Relaxed point defects in SrGeO3 (P-1)

Each is one defect in a periodic cell, named by the atoms that it adds and removes. Nearby atoms may have rearranged, and its site needn't be the most stable one. Unless it was free, the lattice is the bulk crystal's, which may come from another functional.

One O vacancy (Ge24O71Sr24), relaxed in r2SCAN:
119
Lattice="-6.5807 9.7284 0.0029 -15.2371 12.8801 10.7256 15.2533 -6.5628 10.7194" pbc="T T T"
O -3.063 5.975 1.082
O 1.799 -0.565 1.544
O -1.603 2.738 1.451
Ge -6.095 8.376 2.343
Ge -3.291 5.579 2.731
Ge -1.778 2.905 3.165
Sr 3.29 -0.386 3.627
O -1.987 4.628 3.565
O -9.842 11.865 3.842
O -3.523 6.836 3.88
O -0.449 2.17 3.986
O -5.955 8.611 4.053
Sr -7.78 9.791 5.236
Sr -1.224 6.449 5.276
O 4.972 -0.749 5.383
O -11.571 13.641 5.403
Sr -5.48 6.488 5.486
Sr 1.215 2.955 5.629
O 7.466 -2.227 6.347
O -7.801 7.568 6.438
O -0.574 4.323 6.628
Ge 4.763 0.054 6.902
O -3.082 6.035 6.916
Ge -10.46 9.767 6.93
O -6.138 10.694 6.863
O 3.231 1.002 6.951
Sr -9.879 13.257 7.129
O 6.075 1.13 7.215
O -9.144 10.844 7.239
O -4.635 8.227 7.28
Ge -4.809 9.952 7.677
O 2.419 5.932 7.947
Ge 1.086 7.173 8.027
O -12.865 15.638 7.984
Ge -3.306 7.281 8.076
Ge -14.174 16.905 8.097
O -2.014 8.56 8.191
O -17.224 18.291 8.237
Ge -0.443 4.507 8.347
O -0.259 6.218 8.801
O -15.525 15.947 8.862
O 1.052 3.706 8.952
Sr 7.774 1.231 9.066
O 3.871 3.613 9.074
Sr -7.477 10.941 9.132
O -11.389 13.321 9.086
O -14.224 13.438 9.061
O 7.85 -1.301 9.178
Ge 2.531 4.694 9.233
O -8.323 13.446 9.166
O -7.396 8.415 9.26
Ge -12.724 14.406 9.274
O -4.959 10.136 9.386
O -3.487 6.876 9.729
Sr 3.351 1.586 10.607
Sr -1.093 7.996 10.622
Sr -11.857 11.287 10.626
O 6.014 0.805 10.701
Sr -16.266 17.755 10.723
Sr 9.767 -1.697 10.849
O 2.644 5.485 10.767
O -9.242 10.555 10.761
O -12.555 15.195 10.803
Sr 5.348 4.739 10.904
Sr -5.492 8.029 10.909
Sr -9.877 14.413 10.889
O -3.021 9.154 11.794
Ge 6.177 1.612 12.224
O -1.626 5.888 12.165
O 0.839 7.623 12.236
O 1.805 2.617 12.256
Ge -9.054 11.298 12.326
O -14.355 17.359 12.301
O 7.675 2.586 12.398
O 4.849 2.705 12.406
Sr 0.899 5.074 12.437
Sr -14.329 14.852 12.445
O -7.57 12.319 12.465
O -10.385 12.418 12.457
O -6.261 9.82 12.606
O 8.973 0.087 12.657
Ge -6.07 11.509 13.06
O 10.669 -2.253 13.302
O -4.525 7.482 13.313
Ge 7.618 -0.874 13.412
Ge -3.23 8.754 13.444
O 6.317 0.4 13.529
O -8.894 10.102 13.621
Ge -14.063 18.471 13.644
Ge -1.771 6.065 13.881
O 2.586 5.192 14.288
O -1.911 7.803 14.251
O -12.648 14.932 14.317
Sr 3.313 2.775 14.35
Ge 3.895 6.272 14.605
O -3.45 9.999 14.604
Ge -11.35 16.03 14.623
O -0.446 5.304 14.679
O -9.823 15.086 14.65
O -5.88 11.758 14.774
O 1.241 8.456 15.069
Sr -7.742 12.931 15.924
Sr -1.088 9.558 16.021
O 4.985 2.402 16.127
O -11.636 16.869 16.121
Sr -5.342 9.72 16.231
Sr 1.192 6.229 16.282
O -0.628 7.442 17.443
O -3.048 9.225 17.632
O -6.107 13.866 17.559
O 3.285 4.182 17.717
Sr -9.846 16.448 17.841
O -4.582 11.418 18.005
Ge -4.779 13.148 18.394
Ge -3.259 10.461 18.809
Ge -0.459 7.667 19.152
O -8.351 16.604 19.953
O -4.954 13.312 20.108
O -3.501 10.039 20.449
